Relaxed structures from a DFT study of a single Mo adatom on Mo(110) with Cu in a quarter of its top layer

They can include metastable forms and reference structures, such as a clean host or a free molecule. Learned potentials proposed many of the starting structures, and made any amorphous part.

A clean slab (Cu4Mo60), relaxed in r2SCAN+rVV10 with the first 32 atoms held:
64
Lattice="10.8887 0 0 -3.6296 10.266 0 0 0 22.2" pbc="T T F"
Mo 0 0 2
Mo 2.722 0 2
Mo 5.444 0 2
Mo 8.166 0 2
Mo -0.907 2.567 2
Mo 1.815 2.567 2
Mo 4.537 2.567 2
Mo 7.259 2.567 2
Mo -1.815 5.133 2
Mo 0.907 5.133 2
Mo 3.63 5.133 2
Mo 6.352 5.133 2
Mo -2.722 7.699 2
Mo 0 7.699 2
Mo 2.722 7.699 2
Mo 5.444 7.699 2
Mo 0.907 1.283 4.223
Mo 3.63 1.283 4.223
Mo 6.352 1.283 4.223
Mo 9.074 1.283 4.223
Mo 0 3.85 4.223
Mo 2.722 3.85 4.223
Mo 5.444 3.85 4.223
Mo 8.166 3.85 4.223
Mo -0.907 6.416 4.223
Mo 1.815 6.416 4.223
Mo 4.537 6.416 4.223
Mo 7.259 6.416 4.223
Mo -1.815 8.983 4.223
Mo 0.907 8.983 4.223
Mo 3.63 8.983 4.223
Mo 6.352 8.983 4.223
Mo 1.835 2.595 6.427
Mo 7.28 2.595 6.427
Mo 3.609 5.104 6.427
Mo 9.053 5.104 6.427
Mo 0.021 7.728 6.427
Mo 5.465 7.728 6.427
Mo 1.794 10.237 6.427
Mo 7.239 10.237 6.427
Mo 2.665 0.041 6.491
Mo 8.109 0.041 6.491
Mo -0.85 2.526 6.491
Mo 4.595 2.526 6.491
Mo 0.85 5.174 6.491
Mo 6.294 5.174 6.491
Mo -2.665 7.659 6.491
Mo 2.78 7.659 6.491
Cu 0.907 1.283 8.529
Mo 3.63 1.283 8.545
Cu 6.352 1.283 8.529
Mo 9.074 1.283 8.545
Mo 0 3.85 8.545
Mo 2.722 3.85 8.517
Mo 5.444 3.85 8.545
Mo 8.166 3.85 8.517
Cu -0.907 6.416 8.529
Mo 1.815 6.416 8.545
Cu 4.537 6.416 8.529
Mo 7.259 6.416 8.545
Mo -1.815 8.983 8.545
Mo 0.907 8.983 8.517
Mo 3.63 8.983 8.545
Mo 6.352 8.983 8.517

A clean slab (Cu4Mo60), relaxed in PBEsol with the first 32 atoms held:
64
Lattice="10.8412 0 0 -3.6138 10.2212 0 0 0 22.1032" pbc="T T F"
Mo 0 0 1.991
Mo 2.71 0 1.991
Mo 5.421 0 1.991
Mo 8.131 0 1.991
Mo -0.903 2.555 1.991
Mo 1.807 2.555 1.991
Mo 4.517 2.555 1.991
Mo 7.228 2.555 1.991
Mo -1.807 5.111 1.991
Mo 0.903 5.111 1.991
Mo 3.614 5.111 1.991
Mo 6.324 5.111 1.991
Mo -2.71 7.666 1.991
Mo 0 7.666 1.991
Mo 2.71 7.666 1.991
Mo 5.421 7.666 1.991
Mo 0.903 1.278 4.204
Mo 3.614 1.278 4.204
Mo 6.324 1.278 4.204
Mo 9.034 1.278 4.204
Mo 0 3.833 4.204
Mo 2.71 3.833 4.204
Mo 5.421 3.833 4.204
Mo 8.131 3.833 4.204
Mo -0.903 6.388 4.204
Mo 1.807 6.388 4.204
Mo 4.517 6.388 4.204
Mo 7.228 6.388 4.204
Mo -1.807 8.944 4.204
Mo 0.903 8.944 4.204
Mo 3.614 8.944 4.204
Mo 6.324 8.944 4.204
Mo 1.826 2.582 6.397
Mo 7.247 2.582 6.397
Mo 3.595 5.083 6.397
Mo 9.015 5.083 6.397
Mo 0.019 7.693 6.397
Mo 5.44 7.693 6.397
Mo 1.788 10.194 6.397
Mo 7.208 10.194 6.397
Mo 2.655 0.039 6.457
Mo 8.076 0.039 6.457
Mo -0.849 2.516 6.457
Mo 4.572 2.516 6.457
Mo 0.848 5.149 6.457
Mo 6.269 5.149 6.457
Mo -2.655 7.627 6.457
Mo 2.765 7.627 6.457
Cu 0.903 1.278 8.502
Mo 3.614 1.278 8.5
Cu 6.324 1.278 8.502
Mo 9.034 1.278 8.5
Mo 0 3.833 8.5
Mo 2.71 3.833 8.476
Mo 5.421 3.833 8.5
Mo 8.131 3.833 8.476
Cu -0.903 6.388 8.502
Mo 1.807 6.388 8.5
Cu 4.517 6.388 8.502
Mo 7.228 6.388 8.5
Mo -1.807 8.944 8.5
Mo 0.903 8.944 8.476
Mo 3.614 8.944 8.5
Mo 6.324 8.944 8.476

A clean slab (Cu4Mo60), relaxed in RPBE with the first 32 atoms held:
64
Lattice="10.9981 0 0 -3.666 10.3691 0 0 0 22.4231" pbc="T T F"
Mo 0 0 2.02
Mo 2.749 0 2.02
Mo 5.499 0 2.02
Mo 8.249 0 2.02
Mo -0.916 2.592 2.02
Mo 1.833 2.592 2.02
Mo 4.583 2.592 2.02
Mo 7.332 2.592 2.02
Mo -1.833 5.185 2.02
Mo 0.916 5.185 2.02
Mo 3.666 5.185 2.02
Mo 6.416 5.185 2.02
Mo -2.749 7.777 2.02
Mo 0 7.777 2.02
Mo 2.75 7.777 2.02
Mo 5.499 7.777 2.02
Mo 0.916 1.296 4.265
Mo 3.666 1.296 4.265
Mo 6.416 1.296 4.265
Mo 9.165 1.296 4.265
Mo 0 3.888 4.265
Mo 2.749 3.888 4.265
Mo 5.499 3.888 4.265
Mo 8.249 3.888 4.265
Mo -0.916 6.481 4.265
Mo 1.833 6.481 4.265
Mo 4.582 6.481 4.265
Mo 7.332 6.481 4.265
Mo -1.833 9.073 4.265
Mo 0.916 9.073 4.265
Mo 3.666 9.073 4.265
Mo 6.416 9.073 4.265
Mo 1.852 2.619 6.494
Mo 7.351 2.619 6.494
Mo 3.647 5.158 6.494
Mo 9.146 5.158 6.494
Mo 0.019 7.803 6.494
Mo 5.518 7.803 6.494
Mo 1.814 10.342 6.494
Mo 7.313 10.342 6.494
Mo 2.692 0.041 6.554
Mo 8.191 0.041 6.554
Mo -0.859 2.551 6.554
Mo 4.64 2.551 6.554
Mo 0.859 5.226 6.554
Mo 6.358 5.226 6.554
Mo -2.692 7.736 6.554
Mo 2.807 7.736 6.554
Mo 3.666 1.296 8.618
Mo 9.165 1.296 8.618
Mo 0 3.888 8.618
Mo 2.749 3.888 8.598
Mo 5.499 3.888 8.618
Mo 8.249 3.888 8.598
Mo 1.833 6.481 8.618
Mo 7.332 6.481 8.618
Mo -1.833 9.073 8.618
Mo 0.916 9.073 8.598
Mo 3.666 9.073 8.618
Mo 6.416 9.073 8.598
Cu 0.916 1.296 8.677
Cu 6.416 1.296 8.677
Cu -0.916 6.481 8.677
Cu 4.582 6.481 8.677
